Relaxed surfaces of Li2CaO2 (P-3m1)

Miller indices refer to the conventional cell with roughly a = 3.4 Å, c = 5.5 Å. A slab's termination, or an adsorbate's site, needn't be the most stable one. Unless it was free, the lattice is the bulk crystal's, which may come from another functional.

A (10-11) slab (6 Ca, 12 Li and 12 O atoms), relaxed in r2SCAN:
30
Lattice="3.3291 0 0 1.6646 6.1451 0 0 0 29.1894" pbc="T T F"
Li 1.665 1.349 7.64
O 3.329 0.328 8.064
Ca 3.329 4.793 8.214
O 1.665 3.112 8.464
Li 3.329 2.07 8.977
Li 3.329 0.036 10.042
O 3.329 5.118 10.544
Ca 1.665 3.442 10.778
O 3.329 1.756 10.982
Li 1.665 0.698 11.483
Li 3.329 4.831 12.604
O 1.665 3.773 13.126
Ca 3.329 2.084 13.32
O 1.665 0.404 13.515
Li 1.665 5.49 14.043
Li 1.665 3.477 15.146
O 3.329 2.418 15.674
Ca 1.665 0.737 15.869
O 1.665 5.194 16.063
Li 3.329 4.135 16.586
Li 3.329 2.123 17.707
O 1.665 1.066 18.207
Ca 1.665 5.524 18.412
O 3.329 3.849 18.645
Li 1.665 2.785 19.147
Li 1.665 0.752 20.212
O 1.665 5.855 20.725
Ca 3.329 4.173 20.976
O 1.665 2.494 21.125
Li 3.329 1.472 21.55

A (0001) slab (3 Ca, 6 Li and 6 O atoms), relaxed in r2SCAN:
15
Lattice="3.3291 0 0 -1.6646 2.8831 0 0 0 30.0423" pbc="T T F"
Li 1.665 0.961 7.543
O 0 1.922 8.192
Ca 0 0 9.594
O 1.665 0.961 10.987
Li 0 1.922 11.678
Li 1.665 0.961 12.935
O 0 1.922 13.627
Ca 0 0 15.021
O 1.665 0.961 16.415
Li 0 1.922 17.107
Li 1.665 0.961 18.365
O 0 1.922 19.056
Ca 0 0 20.448
O 1.665 0.961 21.85
Li 0 1.922 22.499

A (10-11) slab (8 Ca, 16 Li and 16 O atoms), relaxed in r2SCAN with the first 12 atoms held:
40
Lattice="3.3291 0 0 1.6646 6.1451 0 0 0 34.2815" pbc="T T F"
Li 1.665 5.49 14.041
Li 1.665 3.477 15.148
O 3.329 2.416 15.673
Ca 1.665 0.734 15.868
O 1.665 5.198 16.063
Li 3.329 4.137 16.587
Li 3.329 2.124 17.694
O 1.665 1.063 18.219
Ca 1.665 5.527 18.414
O 3.329 3.846 18.609
Li 1.665 2.784 19.133
Li 1.665 0.772 20.24
Li 1.665 1.349 7.64
O 3.329 0.328 8.064
Ca 3.329 4.793 8.214
O 1.665 3.112 8.464
Li 3.329 2.07 8.977
Li 3.329 0.036 10.042
O 3.329 5.118 10.544
Ca 1.665 3.442 10.778
O 3.329 1.756 10.982
Li 1.665 0.698 11.483
Li 3.329 4.831 12.604
O 1.665 3.773 13.126
Ca 3.329 2.084 13.32
O 1.665 0.404 13.515
O 1.665 5.857 20.767
Ca 3.329 4.177 20.962
O 1.665 2.489 21.155
Li 3.329 1.43 21.678
Li 1.665 5.563 22.799
O 3.329 4.505 23.299
Ca 1.665 2.819 23.504
O 3.329 1.143 23.737
Li 1.665 0.08 24.24
Li 3.329 4.191 25.305
O 1.665 3.15 25.818
Ca 3.329 1.468 26.068
O 3.329 5.933 26.217
Li 1.665 4.912 26.642
